Relaxed structures from a DFT study of these cases:
- an O vacancy with added Cl near the interface of amorphous HfO2 on amorphous In2O3
- an O vacancy near the interface of amorphous HfO2 on amorphous In2O3

They can include metastable forms and reference structures, such as a clean host or a free molecule. Learned potentials proposed many of the starting structures, and made any amorphous part.

A periodic cell (ClHf40In52O157, net moment 1 μB), relaxed in r2SCAN:
250
Lattice="11 0 0 0 11 0 0 0 26.2338" pbc="T T T"
Hf 7.716 8.138 0.217
O 5.844 9.472 0.235
Hf 5.56 5.505 0.32
O 9.527 7.145 0.259
O 10.991 4.575 0.387
O 3.874 6.468 0.527
O 1.058 0.839 0.56
In 1.801 5.697 0.582
In 9.836 0.231 0.658
O 7.734 0.858 0.744
O 2.714 3.679 0.983
O 2.788 9.683 1.107
In 5.729 0.345 1.383
In 0.75 2.913 1.401
In 4.322 8.307 1.422
O 3.78 1.274 1.584
O 6.465 7.201 1.616
O 8.661 9.331 1.659
O 9.887 2.002 1.899
In 10.721 8.328 1.892
In 7.917 2.905 2.035
O 5.594 4.608 2.085
O 1.508 7.251 2.064
In 2.113 0.16 2.445
O 6.107 2.019 2.626
In 4.199 3.076 2.671
O 0.996 4.748 2.868
O 8.272 4.813 2.876
O 0.175 10.205 3.023
O 5.596 10.161 3.197
O 1.344 1.956 3.283
In 7.474 9.214 3.33
In 6.509 5.951 3.429
O 4.259 7.498 3.39
In 10.137 5.353 3.567
In 2.369 6.451 3.763
O 10.077 7.484 3.757
In 10.258 1.476 3.935
O 8.234 2.107 4.103
O 3.512 4.516 4.13
O 7.172 7.59 4.471
O 2.641 10.577 4.491
In 6.326 0.978 4.568
O 4.335 2 4.625
In 1.606 3.605 4.616
O 10.463 3.452 4.836
In 4.207 9.059 4.828
O 7.902 10.51 4.887
In 0.741 9.578 4.987
O 2.215 8.068 5.24
O 6.422 5.008 5.396
O 1.32 5.596 5.524
In 8.268 3.6 5.59
O 9.2 5.5 5.586
In 8.953 7.527 5.647
O 10.685 0.487 5.696
In 4.804 3.712 5.784
In 3.194 0.863 6.123
O 5.072 10.666 6.133
O 6.68 2.376 6.252
O 1.828 2.609 6.455
O 10.342 8.918 6.467
O 4.573 7.912 6.631
In 8.947 10.551 6.656
In 10.782 4.911 6.856
In 2.609 6.765 6.948
In 5.986 6.346 7.126
O 7.543 7.926 7.139
O 4.13 5.201 7.16
O 4.212 2.31 7.427
In 0.289 1.609 7.514
O 9.649 3.157 7.489
O 1.866 10.946 7.626
In 5.673 9.363 7.844
In 6.006 1.399 7.948
O 1.491 5.08 8.138
O 7.384 10.765 8.092
O 9.9 6.336 8.187
O 10.077 0.135 8.401
In 2.863 3.593 8.353
O 1.602 7.748 8.482
In 0.408 9.412 8.54
O 7.271 5.148 8.6
In 8.191 7.227 9.054
O 5.948 7.686 9.08
O 4.695 10.969 9.052
O 1.448 2.195 9.339
In 8.819 3.679 9.399
In 0.486 6.25 9.54
In 2.671 0.419 9.631
O 6.615 2.354 9.697
O 9.629 8.801 9.674
O 4.054 4.152 9.934
In 8.623 10.84 9.993
In 6.062 4.4 10.171
O 10.504 4.533 10.268
O 1.333 10.047 10.439
O 9.366 1.897 10.632
O 6.68 10.054 10.885
In 5.548 0.859 10.95
O 3.556 7.627 11.005
In 0.378 2.828 11.118
In 5.686 8.087 11.129
O 7.895 7.37 11.181
In 3.512 5.562 11.32
O 3.572 1.239 11.375
O 7.828 4.309 11.365
O 0.625 7.046 11.466
O 5.637 5.933 11.565
O 1.887 4.338 11.823
In 9.752 8.233 11.771
In 2.013 8.696 11.864
O 9.095 10.278 12.005
O 6.792 1.216 12.534
In 8.325 2.623 12.469
In 7.59 5.946 12.719
O 0.96 1.549 12.825
In 0.26 5.452 12.927
In 3.001 2.485 13.019
O 10.268 3.64 12.954
O 4.662 3.644 13.193
O 5.841 8.717 13.196
In 7.255 10.278 13.188
O 0.235 9.014 13.257
O 9.51 6.782 13.354
In 10.475 10.959 13.368
O 3.184 9.27 13.502
Cl 3.748 6.243 13.743
O 9.27 1.539 14.058
O 7.32 3.485 14.272
O 1.588 3.931 14.395
O 6.611 6.026 14.554
O 8.798 9.36 14.618
O 3.635 1.161 14.655
Hf 0.136 2.612 14.653
O 0.712 6.396 14.797
Hf 4.584 8.386 14.794
In 2.256 10.563 14.804
Hf 5.5 4.2 14.855
Hf 10.465 8.033 15.099
O 6.896 0.353 15.167
O 0.461 0.516 15.208
Hf 7.994 2.163 15.676
O 9.725 3.576 15.744
Hf 2.305 5.463 15.68
O 1.249 8.86 15.672
O 6.309 8.511 15.822
O 3.613 3.93 16.008
O 3.906 9.843 16.068
Hf 4.952 0.715 16.197
O 9.18 6.492 16.234
O 5.932 2.605 16.303
O 3.385 7.202 16.252
Hf 7.157 6.821 16.459
Hf 8.07 10.023 16.471
O 9.156 0.77 16.634
O 0.947 2.414 16.655
O 5.747 5.347 16.747
O 10.028 9.253 16.864
Hf 9.401 4.731 17.329
Hf 0.109 0.76 17.436
Hf 2.249 8.51 17.371
O 8.057 3.215 17.537
O 1.669 5.032 17.457
O 6.251 10.732 17.494
O 3.675 1.179 17.664
Hf 2.607 3.076 17.713
O 7.822 8.341 17.786
O 1.531 10.393 17.873
Hf 6.277 3.996 18.066
O 0.684 7.468 18.133
O 7.675 5.62 18.28
O 4.435 3.434 18.596
O 10.596 4.453 18.845
Hf 9.914 8.606 18.817
O 8.509 10.345 18.816
O 1.508 1.638 19.002
O 10.085 1.559 19.053
Hf 6.579 9.667 19.123
O 3.188 9.02 19.168
Hf 2.941 0.121 19.399
Hf 1.212 5.816 19.435
O 5.84 7.828 19.375
O 3.156 6.259 19.579
O 2.146 3.87 19.665
O 9.082 7.18 19.917
O 4.967 10.681 19.941
O 6.152 4.471 20.124
Hf 0.244 2.912 20.158
Hf 7.158 6.406 20.241
O 10.53 9.886 20.237
Hf 8.947 0.583 20.431
Hf 4.038 7.665 20.515
O 7.212 1.785 20.588
Hf 4.113 3.646 20.564
O 0.526 7.401 20.667
O 3.684 1.681 20.797
O 7.21 10.227 21.05
O 0.307 4.893 21.215
O 1.952 10.724 21.219
O 8.449 5.119 21.301
O 9.588 2.47 21.354
O 5.488 6.655 21.524
Hf 5.645 0.751 21.556
Hf 0.86 9.083 21.74
Hf 7.467 3.472 21.838
Hf 9.913 6.511 21.86
O 1.1 2.446 22.008
O 3.21 4.714 21.996
O 7.812 7.58 21.993
O 2.796 8.045 22.051
O 5.388 2.828 22.167
O 9.345 0.099 22.369
O 10.024 8.509 22.641
O 4.265 10.906 22.733
Hf 2.487 1.045 22.832
Hf 8.057 9.543 22.886
Hf 1.332 4.421 23.05
O 6.474 4.769 23.196
O 0.652 6.437 23.23
Hf 10.241 1.762 23.3
Hf 6.513 6.788 23.394
O 6.794 0.299 23.499
O 8.22 2.742 23.511
Hf 4.457 4.389 23.634
O 6.168 8.816 23.629
O 0.827 0.571 23.827
O 2.998 2.813 23.818
O 1.17 9.02 23.819
O 9.203 6.27 23.891
O 10.754 3.636 24.01
O 4.59 6.42 24
Hf 2.64 7.298 24.021
O 2.517 5.218 24.518
Hf 5.041 10.285 24.542
Hf 10.483 7.862 24.692
O 8.583 8.996 24.793
O 3.15 0.42 24.865
O 3.535 8.904 24.913
O 9.374 1.087 25.025
Hf 7.449 1.75 25.112
In 9.394 4.748 25.332
O 6.921 6.532 25.422
O 4.987 3.876 25.52
O 5.496 1.121 25.57
O 1.289 7.367 25.608
Hf 1.785 10.084 25.558
In 3.547 2.234 25.877
O 7.849 3.568 26.161
O 10.877 9.49 26.231

A periodic cell (ClHf40In52O157, charge +1), relaxed in r2SCAN:
250
Lattice="11 0 0 0 11 0 0 0 26.2338" pbc="T T T"
Hf 7.712 8.149 0.192
Hf 5.569 5.487 0.282
O 9.522 7.167 0.266
O 5.833 9.489 0.252
O 10.942 4.602 0.416
In 1.793 5.688 0.541
O 3.876 6.443 0.521
O 1.047 0.854 0.566
In 9.815 0.239 0.659
O 7.703 0.897 0.765
O 2.689 3.682 0.988
O 2.768 9.693 1.117
In 4.292 8.303 1.343
In 5.697 0.364 1.384
In 0.727 2.92 1.389
O 3.759 1.29 1.59
O 6.473 7.206 1.589
O 8.663 9.379 1.623
In 10.741 8.338 1.849
O 9.877 2.012 1.904
In 7.89 2.888 2.017
O 1.514 7.239 2.046
O 5.585 4.62 2.068
In 2.098 0.176 2.439
O 6.076 2.035 2.644
In 4.185 3.098 2.66
O 0.973 4.743 2.872
O 0.192 10.186 3.03
O 8.182 4.72 3.129
O 5.592 10.201 3.223
O 1.323 1.967 3.289
In 7.479 9.268 3.277
In 6.324 6.058 3.415
O 4.301 7.484 3.351
In 10.128 5.374 3.54
In 2.378 6.452 3.729
O 10.016 7.475 3.665
In 10.258 1.497 3.947
O 8.228 2.035 4.074
O 3.5 4.553 4.115
O 7.121 7.66 4.428
O 2.671 10.6 4.491
In 6.322 0.992 4.575
O 4.314 2.048 4.628
In 1.592 3.616 4.609
In 4.241 9.085 4.78
O 10.416 3.489 4.851
O 7.91 10.483 4.898
In 0.786 9.606 4.987
O 2.252 8.075 5.188
In 8.149 3.765 5.29
O 6.337 5.117 5.364
O 1.31 5.62 5.5
In 8.919 7.595 5.528
O 9.207 5.576 5.637
O 10.73 0.503 5.693
In 4.772 3.756 5.788
In 3.207 0.908 6.121
O 5.102 10.738 6.112
O 6.676 2.497 6.187
O 1.85 2.623 6.429
O 10.364 8.899 6.414
O 4.607 7.973 6.586
In 9.006 10.568 6.629
In 10.79 4.887 6.822
In 2.63 6.766 6.891
In 5.993 6.399 7.133
O 7.603 7.967 7.108
O 4.141 5.248 7.173
O 4.224 2.368 7.445
In 0.337 1.653 7.542
O 9.824 3.181 7.638
O 1.904 10.969 7.619
In 5.713 9.442 7.795
In 6.057 1.492 7.903
O 7.425 10.85 8.025
O 1.515 5.059 8.101
O 10.135 0.141 8.371
O 9.867 6.028 8.44
O 1.596 7.737 8.393
In 2.936 3.653 8.46
In 0.478 9.443 8.526
O 7.246 5.218 8.555
O 4.727 0.006 9.005
In 8.252 7.283 8.997
O 5.955 7.743 8.997
O 1.517 2.209 9.366
In 9.06 4.026 9.419
In 2.728 0.438 9.63
In 0.65 6.238 9.56
O 9.707 8.802 9.577
O 6.563 2.351 9.704
In 8.673 10.953 9.926
O 4.098 4.273 10.017
In 6.125 4.402 10.128
O 1.456 9.998 10.394
O 9.43 1.982 10.58
O 10.713 4.625 10.566
O 6.742 10.08 10.766
In 5.567 0.872 10.91
In 5.695 8.004 11.019
O 7.989 7.381 11.09
O 3.601 7.458 11.142
In 0.427 2.739 11.166
O 7.934 4.356 11.296
O 3.608 1.274 11.386
O 0.692 7.096 11.444
O 5.775 5.908 11.603
In 3.706 5.4 11.743
In 9.848 8.254 11.679
O 1.966 4.242 11.928
In 2.108 8.679 11.874
O 9.228 10.306 11.874
In 8.372 2.645 12.422
O 6.874 1.21 12.453
In 7.648 6.019 12.687
In 0.255 5.405 12.801
O 0.942 1.474 12.865
In 7.359 10.252 12.946
O 10.273 3.597 13.024
O 6.119 8.548 12.99
In 2.98 2.467 13.074
O 4.53 3.846 13.204
O 0.308 9.018 13.244
O 9.557 6.829 13.303
O 3.33 9.482 13.376
In 10.402 10.892 13.469
O 9.21 1.512 14.072
Cl 3.996 6.541 14.127
O 7.208 3.317 14.203
O 1.634 3.809 14.451
O 8.816 9.442 14.501
O 6.846 5.829 14.598
Hf 4.979 8.991 14.575
O 3.511 1.189 14.723
Hf 0.173 2.559 14.663
O 0.76 6.339 14.674
In 2.203 10.489 14.799
O 6.1 10.704 14.777
Hf 5.513 4.189 14.891
Hf 10.516 7.947 15.034
O 0.418 0.45 15.255
O 1.274 8.76 15.644
Hf 8.106 2.302 15.706
O 9.721 3.582 15.739
Hf 2.279 5.436 15.746
O 6.42 8.335 15.797
O 3.604 3.901 16.086
Hf 4.842 0.722 16.226
O 9.265 6.469 16.249
O 3.797 9.787 16.154
O 5.997 2.494 16.299
Hf 8.027 9.862 16.397
O 8.966 0.687 16.548
Hf 7.211 6.684 16.464
O 0.857 2.334 16.704
O 5.774 5.244 16.758
O 3.163 6.902 16.769
O 9.979 9.211 16.795
Hf 9.495 4.741 17.38
O 1.396 4.882 17.406
Hf 2.268 8.493 17.388
O 6.286 10.714 17.369
Hf -0.001 0.693 17.46
O 8.115 3.24 17.569
O 3.548 1.132 17.682
Hf 2.539 3.028 17.725
O 7.826 8.292 17.798
O 1.375 10.35 17.973
Hf 6.293 3.93 18.117
O 0.633 7.45 18.173
O 7.708 5.589 18.294
O 4.429 3.354 18.598
Hf 9.903 8.586 18.794
O 8.488 10.33 18.807
O 10.004 1.563 19.045
O 10.515 4.454 18.996
O 1.432 1.61 19.051
Hf 6.55 9.698 19.085
O 3.146 9.003 19.235
Hf 2.856 0.105 19.425
Hf 1.191 5.804 19.438
O 5.83 7.864 19.411
O 2.111 3.847 19.649
O 3.154 6.152 19.671
O 4.95 10.764 19.844
O 9.104 7.163 19.923
O 6.129 4.485 20.116
Hf 0.206 2.889 20.191
Hf 7.163 6.426 20.227
O 10.485 9.853 20.254
Hf 8.908 0.562 20.435
Hf 4.068 3.671 20.548
Hf 4.019 7.619 20.53
O 7.186 1.8 20.572
O 0.548 7.361 20.712
O 3.63 1.689 20.821
O 7.157 10.242 21.036
O 0.311 4.878 21.269
O 8.415 5.125 21.319
O 1.911 10.721 21.256
O 9.555 2.45 21.376
Hf 5.589 0.776 21.504
O 5.489 6.624 21.531
Hf 0.836 9.064 21.74
Hf 7.448 3.47 21.847
Hf 9.911 6.494 21.867
O 1.064 2.43 22.044
O 3.175 4.697 22.027
O 7.797 7.598 21.975
O 5.362 2.841 22.144
O 2.806 8.029 22.076
O 9.319 0.089 22.377
O 10.015 8.493 22.646
O 4.261 10.895 22.715
Hf 2.467 1.038 22.842
Hf 8.032 9.54 22.879
Hf 1.314 4.408 23.08
O 6.464 4.747 23.227
Hf 10.225 1.745 23.312
O 0.622 6.426 23.285
Hf 6.521 6.771 23.379
O 6.784 0.298 23.522
O 8.206 2.757 23.532
Hf 4.446 4.378 23.63
O 6.162 8.8 23.65
O 2.972 2.809 23.837
O 1.169 9.016 23.816
O 0.811 0.563 23.864
O 9.165 6.268 23.888
O 10.741 3.611 24.048
O 4.594 6.401 24.017
Hf 2.644 7.296 24.031
Hf 5.038 10.293 24.526
O 2.502 5.22 24.552
Hf 10.478 7.855 24.683
O 8.585 9.003 24.781
O 3.147 0.408 24.857
O 3.538 8.893 24.942
O 9.341 1.085 25.039
Hf 7.42 1.747 25.104
In 9.37 4.731 25.309
O 6.927 6.536 25.413
O 4.968 3.853 25.52
Hf 1.77 10.083 25.544
O 5.472 1.121 25.575
O 1.288 7.398 25.624
In 3.517 2.23 25.875
O 7.812 3.6 26.185
O 10.868 9.509 26.226

A periodic cell (ClHf40In52O157, charge +1), relaxed in r2SCAN:
250
Lattice="11 0 0 0 11 0 0 0 26.2338" pbc="T T T"
O 10.879 9.498 0.006
Hf 7.719 8.145 0.21
Hf 5.576 5.49 0.314
O 9.527 7.161 0.275
O 5.838 9.474 0.256
O 10.971 4.586 0.404
O 3.886 6.452 0.532
In 9.83 0.235 0.647
O 1.058 0.839 0.569
In 1.802 5.693 0.554
O 7.722 0.883 0.753
O 2.706 3.68 0.989
O 2.782 9.676 1.122
In 5.718 0.348 1.389
In 0.746 2.915 1.401
In 4.315 8.297 1.399
O 3.771 1.274 1.587
O 6.492 7.192 1.624
O 8.661 9.36 1.654
O 9.896 1.999 1.896
In 10.726 8.33 1.882
In 7.91 2.863 2.027
O 5.582 4.61 2.09
O 1.504 7.234 2.064
In 2.112 0.159 2.447
O 6.085 2.02 2.644
In 4.185 3.075 2.673
O 0.977 4.736 2.88
O 0.183 10.195 3.047
O 8.208 4.693 3.104
O 5.605 10.163 3.216
O 1.348 1.953 3.293
In 7.487 9.203 3.32
In 6.418 5.986 3.442
O 4.279 7.478 3.385
In 10.132 5.363 3.571
O 10.024 7.478 3.725
In 2.368 6.434 3.755
In 10.274 1.448 3.929
O 8.238 1.988 4.071
O 3.493 4.516 4.133
O 7.149 7.598 4.478
O 2.657 10.565 4.499
In 6.318 0.948 4.57
O 4.318 2.002 4.629
In 1.579 3.602 4.627
O 10.425 3.435 4.828
In 4.224 9.049 4.824
O 7.881 10.446 4.928
In 0.763 9.577 5.004
O 2.226 8.05 5.228
In 8.207 3.657 5.37
O 6.371 5.047 5.4
O 1.286 5.591 5.522
O 9.2 5.512 5.607
In 8.933 7.534 5.638
O 10.706 0.478 5.702
In 4.787 3.714 5.784
In 3.198 0.866 6.125
O 5.083 10.68 6.134
O 6.686 2.414 6.2
O 1.832 2.603 6.457
O 10.348 8.902 6.454
O 4.577 7.926 6.633
In 8.971 10.553 6.654
In 10.752 4.888 6.873
In 2.593 6.75 6.94
In 5.975 6.353 7.149
O 4.118 5.209 7.162
O 7.547 7.926 7.151
O 4.222 2.321 7.425
In 0.297 1.607 7.529
O 9.704 3.129 7.53
O 1.878 10.937 7.621
In 5.696 9.373 7.842
In 6.032 1.421 7.906
O 1.489 5.068 8.128
O 7.398 10.785 8.074
O 9.905 6.323 8.212
O 10.093 0.114 8.401
In 2.865 3.59 8.365
O 1.6 7.734 8.474
O 7.269 5.158 8.594
In 0.415 9.397 8.551
O 4.713 10.985 9.023
In 8.199 7.218 9.06
O 5.944 7.691 9.077
O 1.468 2.181 9.344
In 8.831 3.665 9.393
In 0.502 6.226 9.549
In 2.688 0.407 9.625
O 6.641 2.358 9.661
O 9.634 8.799 9.675
O 4.071 4.149 9.93
In 8.634 10.834 9.994
In 6.075 4.398 10.164
O 10.514 4.515 10.271
O 1.363 10.025 10.426
O 9.373 1.88 10.626
O 6.692 10.048 10.849
In 5.567 0.854 10.917
O 3.56 7.591 11.016
In 0.383 2.813 11.124
In 5.689 8.075 11.13
O 7.902 7.364 11.178
O 7.842 4.298 11.345
O 3.595 1.234 11.356
In 3.545 5.521 11.366
O 0.624 7.038 11.463
O 5.659 5.924 11.566
O 1.89 4.326 11.815
In 9.756 8.23 11.776
In 2.022 8.676 11.869
O 9.097 10.275 12.003
O 6.796 1.215 12.507
In 8.334 2.617 12.463
In 7.606 5.931 12.716
O 0.969 1.543 12.827
O 10.269 3.636 12.946
In 0.269 5.444 12.935
In 3.007 2.469 13.011
O 4.64 3.674 13.169
O 5.841 8.731 13.18
O 0.244 9.008 13.248
In 7.255 10.284 13.187
O 9.514 6.775 13.352
In 10.453 10.937 13.406
O 3.189 9.278 13.496
Cl 3.757 6.261 13.755
O 9.271 1.542 14.055
O 7.309 3.477 14.25
O 1.577 3.948 14.391
O 6.621 6.021 14.546
O 3.64 1.167 14.645
O 8.82 9.385 14.607
Hf 0.138 2.616 14.652
Hf 5.496 4.205 14.844
O 0.72 6.407 14.794
Hf 4.587 8.403 14.795
In 2.257 10.57 14.799
Hf 10.471 8.031 15.104
O 6.897 0.359 15.156
O 0.465 0.523 15.212
Hf 7.994 2.172 15.672
O 9.719 3.582 15.734
Hf 2.31 5.472 15.684
O 1.249 8.87 15.669
O 6.326 8.52 15.8
O 3.611 3.933 15.998
O 3.91 9.855 16.064
Hf 4.954 0.725 16.198
O 9.183 6.499 16.23
O 5.933 2.615 16.295
O 3.389 7.217 16.253
Hf 7.161 6.826 16.453
Hf 8.07 10.029 16.469
O 9.155 0.777 16.631
O 0.942 2.426 16.654
O 5.747 5.351 16.733
O 10.023 9.252 16.863
Hf 9.401 4.735 17.327
Hf 0.108 0.771 17.44
Hf 2.245 8.519 17.373
O 8.055 3.222 17.533
O 1.673 5.04 17.459
O 6.253 10.739 17.488
O 3.672 1.188 17.661
Hf 2.604 3.083 17.714
O 7.815 8.348 17.783
O 1.528 10.401 17.873
Hf 6.275 4.005 18.06
O 0.683 7.474 18.133
O 7.672 5.628 18.275
O 4.431 3.447 18.593
O 10.595 4.46 18.844
Hf 9.911 8.612 18.818
O 8.507 10.351 18.817
O 1.504 1.647 19
O 10.08 1.568 19.057
Hf 6.577 9.676 19.122
O 3.186 9.028 19.169
Hf 2.938 0.13 19.398
Hf 1.21 5.822 19.436
O 5.838 7.839 19.379
O 3.156 6.26 19.585
O 2.142 3.876 19.668
O 9.08 7.186 19.918
O 4.965 10.695 19.934
O 6.152 4.479 20.122
Hf 0.24 2.92 20.161
Hf 7.156 6.413 20.237
O 10.527 9.893 20.239
Hf 8.943 0.59 20.433
Hf 4.035 7.672 20.513
O 7.21 1.794 20.594
Hf 4.109 3.661 20.561
O 0.524 7.408 20.668
O 3.685 1.692 20.796
O 7.204 10.236 21.053
O 0.302 4.899 21.219
O 1.952 10.733 21.22
O 8.444 5.129 21.306
O 9.583 2.478 21.362
Hf 5.637 0.765 21.549
O 5.485 6.66 21.524
Hf 0.857 9.091 21.738
Hf 7.466 3.482 21.842
Hf 9.912 6.519 21.86
O 1.095 2.451 22.011
O 3.206 4.721 22.003
O 7.81 7.589 21.997
O 2.796 8.056 22.051
O 5.385 2.841 22.169
O 9.342 0.106 22.372
O 10.023 8.514 22.644
O 4.266 10.915 22.737
Hf 2.482 1.05 22.833
Hf 8.057 9.549 22.886
Hf 1.332 4.426 23.049
O 6.472 4.776 23.207
O 0.656 6.445 23.233
Hf 10.24 1.766 23.3
Hf 6.502 6.797 23.388
O 6.796 0.315 23.511
O 8.223 2.774 23.53
Hf 4.456 4.39 23.632
O 6.172 8.826 23.642
O 0.823 0.576 23.833
O 2.994 2.817 23.821
O 1.169 9.027 23.821
O 9.211 6.274 23.9
O 10.765 3.633 24.022
O 4.581 6.423 23.998
Hf 2.638 7.304 24.015
O 2.508 5.222 24.531
Hf 5.038 10.294 24.541
Hf 10.483 7.865 24.691
O 8.592 9.007 24.797
O 3.146 0.42 24.87
O 3.537 8.904 24.924
O 9.361 1.097 25.028
Hf 7.437 1.757 25.105
In 9.392 4.729 25.314
O 6.914 6.547 25.42
O 4.984 3.87 25.521
O 5.489 1.122 25.579
O 1.292 7.382 25.613
Hf 1.785 10.082 25.559
In 3.538 2.236 25.876
O 7.834 3.594 26.187

A periodic cell (ClHf40In52O157, charge +1), relaxed in HSE06:
250
Lattice="11 0 0 0 11 0 0 0 26.2338" pbc="T T T"
O 10.861 9.5 0.014
Hf 7.714 8.128 0.224
Hf 5.543 5.519 0.308
O 9.512 7.18 0.304
O 5.782 9.478 0.287
O 10.959 4.547 0.384
In 1.773 5.66 0.535
O 3.845 6.46 0.522
O 1.018 0.851 0.586
In 9.809 0.232 0.662
O 7.704 0.876 0.759
O 2.675 3.666 0.992
O 2.722 9.693 1.121
In 5.691 0.366 1.395
In 0.714 2.903 1.421
In 4.237 8.312 1.355
O 3.746 1.287 1.6
O 6.467 7.154 1.585
O 8.631 9.372 1.66
O 9.868 1.975 1.938
In 10.727 8.32 1.876
In 7.898 2.859 2.022
O 5.549 4.634 2.087
O 1.473 7.174 2.054
In 2.073 0.167 2.454
O 6.073 2.043 2.635
In 4.177 3.094 2.664
O 0.914 4.688 2.882
O 8.185 4.693 3.134
O 0.202 10.135 3.052
O 5.602 10.238 3.244
O 1.295 1.943 3.32
In 7.467 9.299 3.321
In 6.391 6.025 3.411
O 4.243 7.549 3.353
In 10.116 5.364 3.581
In 2.362 6.45 3.742
O 10.001 7.447 3.688
In 10.233 1.51 3.989
O 8.205 2.035 4.086
O 3.453 4.539 4.11
O 7.134 7.65 4.406
O 2.634 10.593 4.521
In 6.293 0.995 4.587
O 4.305 2.054 4.629
In 1.564 3.608 4.62
In 4.2 9.086 4.818
O 10.393 3.472 4.894
O 7.869 10.498 4.944
In 0.751 9.598 5.015
O 2.212 8.061 5.209
In 8.115 3.751 5.297
O 6.32 5.11 5.37
O 1.268 5.605 5.501
O 9.182 5.549 5.648
In 8.89 7.565 5.556
O 10.678 0.492 5.72
In 4.757 3.761 5.777
In 3.186 0.905 6.127
O 5.053 10.72 6.123
O 6.66 2.481 6.206
O 1.81 2.613 6.447
O 10.305 8.899 6.412
O 4.569 7.98 6.628
In 8.96 10.554 6.669
In 10.754 4.868 6.839
In 2.573 6.768 6.903
O 4.091 5.263 7.122
O 7.565 7.902 7.124
In 5.944 6.398 7.17
O 4.206 2.367 7.413
In 0.298 1.619 7.567
O 1.864 10.973 7.638
O 9.822 3.169 7.679
In 5.655 9.441 7.842
In 6.022 1.486 7.923
O 1.472 5.083 8.113
O 7.381 10.833 8.06
O 10.081 0.114 8.414
In 2.856 3.62 8.374
O 9.785 6.021 8.448
O 1.505 7.736 8.382
O 7.19 5.208 8.59
In 0.427 9.449 8.581
O 4.695 0.017 9.009
In 8.171 7.277 9.048
O 5.946 7.778 9.062
O 1.492 2.199 9.366
In 9.029 4.015 9.432
In 2.705 0.435 9.638
In 0.547 6.256 9.551
O 9.661 8.771 9.642
O 6.519 2.325 9.726
O 4.085 4.241 9.875
In 8.619 10.923 10.002
In 6.099 4.362 10.156
O 1.429 10.008 10.41
O 10.685 4.613 10.54
O 9.408 1.962 10.615
O 6.694 10.073 10.834
In 5.55 0.851 10.952
O 3.576 7.558 11.05
In 5.692 8.076 11.125
In 0.415 2.762 11.168
O 7.902 7.401 11.164
O 7.903 4.333 11.308
O 3.59 1.229 11.385
In 3.597 5.487 11.415
O 0.659 7.084 11.446
O 5.7 5.912 11.55
In 9.772 8.251 11.744
O 1.98 4.266 11.889
In 2.048 8.674 11.877
O 9.121 10.287 11.967
In 8.365 2.629 12.44
O 6.854 1.205 12.484
In 7.622 5.96 12.687
O 0.971 1.514 12.848
In 0.258 5.425 12.833
In 3.011 2.481 13.042
O 10.281 3.621 12.999
O 4.662 3.664 13.163
O 5.831 8.758 13.162
O 0.242 9.017 13.237
In 7.269 10.283 13.165
O 9.53 6.784 13.298
In 10.424 10.914 13.446
O 3.177 9.274 13.506
Cl 3.837 6.241 13.787
O 9.271 1.529 14.053
O 7.317 3.436 14.236
O 1.607 3.898 14.426
O 6.686 5.983 14.529
O 8.831 9.393 14.575
O 3.638 1.152 14.652
Hf 0.144 2.602 14.657
O 0.74 6.384 14.707
Hf 5.527 4.192 14.832
Hf 4.585 8.417 14.795
In 2.254 10.565 14.806
Hf 10.483 7.999 15.063
O 6.895 0.339 15.153
O 0.471 0.509 15.226
Hf 8.001 2.148 15.663
Hf 2.307 5.457 15.656
O 1.238 8.854 15.663
O 9.716 3.541 15.757
O 6.338 8.49 15.771
O 3.628 3.941 16.011
O 3.907 9.855 16.064
Hf 4.955 0.72 16.2
O 9.193 6.461 16.221
O 3.373 7.227 16.235
O 5.938 2.603 16.286
Hf 7.177 6.803 16.436
Hf 8.069 10.005 16.454
O 9.156 0.746 16.631
O 0.942 2.416 16.669
O 5.767 5.338 16.707
O 9.994 9.186 16.842
Hf 9.395 4.706 17.329
Hf 0.109 0.771 17.444
O 1.669 5.039 17.438
Hf 2.232 8.511 17.369
O 8.041 3.205 17.533
O 6.254 10.717 17.478
O 3.667 1.178 17.659
Hf 2.609 3.084 17.7
O 7.792 8.331 17.78
O 1.513 10.389 17.878
Hf 6.269 3.996 18.048
O 0.677 7.465 18.137
O 7.666 5.613 18.27
O 4.436 3.425 18.597
O 10.597 4.443 18.84
Hf 9.893 8.592 18.811
O 8.505 10.326 18.819
O 1.507 1.638 19.004
O 10.081 1.55 19.064
Hf 6.573 9.664 19.116
O 3.185 9.026 19.159
Hf 2.932 0.124 19.396
Hf 1.203 5.81 19.423
O 5.832 7.835 19.401
O 3.138 6.27 19.576
O 2.144 3.871 19.654
O 9.055 7.181 19.926
O 4.966 10.687 19.936
O 6.149 4.463 20.117
Hf 0.241 2.905 20.159
Hf 7.145 6.399 20.243
O 10.516 9.871 20.239
Hf 8.947 0.565 20.439
Hf 4.019 7.671 20.51
O 7.214 1.777 20.621
Hf 4.108 3.64 20.558
O 0.499 7.39 20.664
O 3.682 1.673 20.804
O 7.202 10.223 21.055
O 0.296 4.878 21.211
O 1.944 10.714 21.225
O 8.434 5.115 21.311
O 9.596 2.44 21.368
O 5.463 6.647 21.519
Hf 5.638 0.748 21.55
Hf 0.84 9.071 21.737
Hf 7.449 3.474 21.853
Hf 9.905 6.502 21.862
O 1.1 2.436 22.008
O 3.203 4.698 21.998
O 7.794 7.563 22.02
O 2.777 8.051 22.05
O 5.38 2.83 22.164
O 9.337 0.078 22.38
O 10.008 8.487 22.649
O 4.264 10.918 22.749
Hf 2.485 1.044 22.824
Hf 8.042 9.53 22.892
Hf 1.329 4.412 23.032
O 6.449 4.773 23.204
O 0.672 6.435 23.202
Hf 10.236 1.739 23.301
Hf 6.45 6.799 23.385
O 6.788 0.299 23.524
O 8.22 2.763 23.537
Hf 4.437 4.379 23.636
O 6.146 8.827 23.643
O 0.829 0.562 23.836
O 2.994 2.806 23.824
O 1.14 9.01 23.831
O 9.256 6.237 23.925
O 10.77 3.602 24.006
O 4.548 6.414 24.003
Hf 2.601 7.295 24.016
O 2.494 5.206 24.518
Hf 5.015 10.29 24.554
Hf 10.462 7.848 24.699
O 8.569 8.977 24.797
O 3.139 0.431 24.881
O 3.494 8.912 24.932
O 9.355 1.078 25.035
Hf 7.434 1.734 25.108
In 9.399 4.663 25.283
O 6.893 6.551 25.402
O 4.968 3.874 25.528
Hf 1.749 10.111 25.541
O 5.479 1.118 25.587
O 1.252 7.337 25.607
In 3.532 2.242 25.882
O 7.855 3.562 26.192
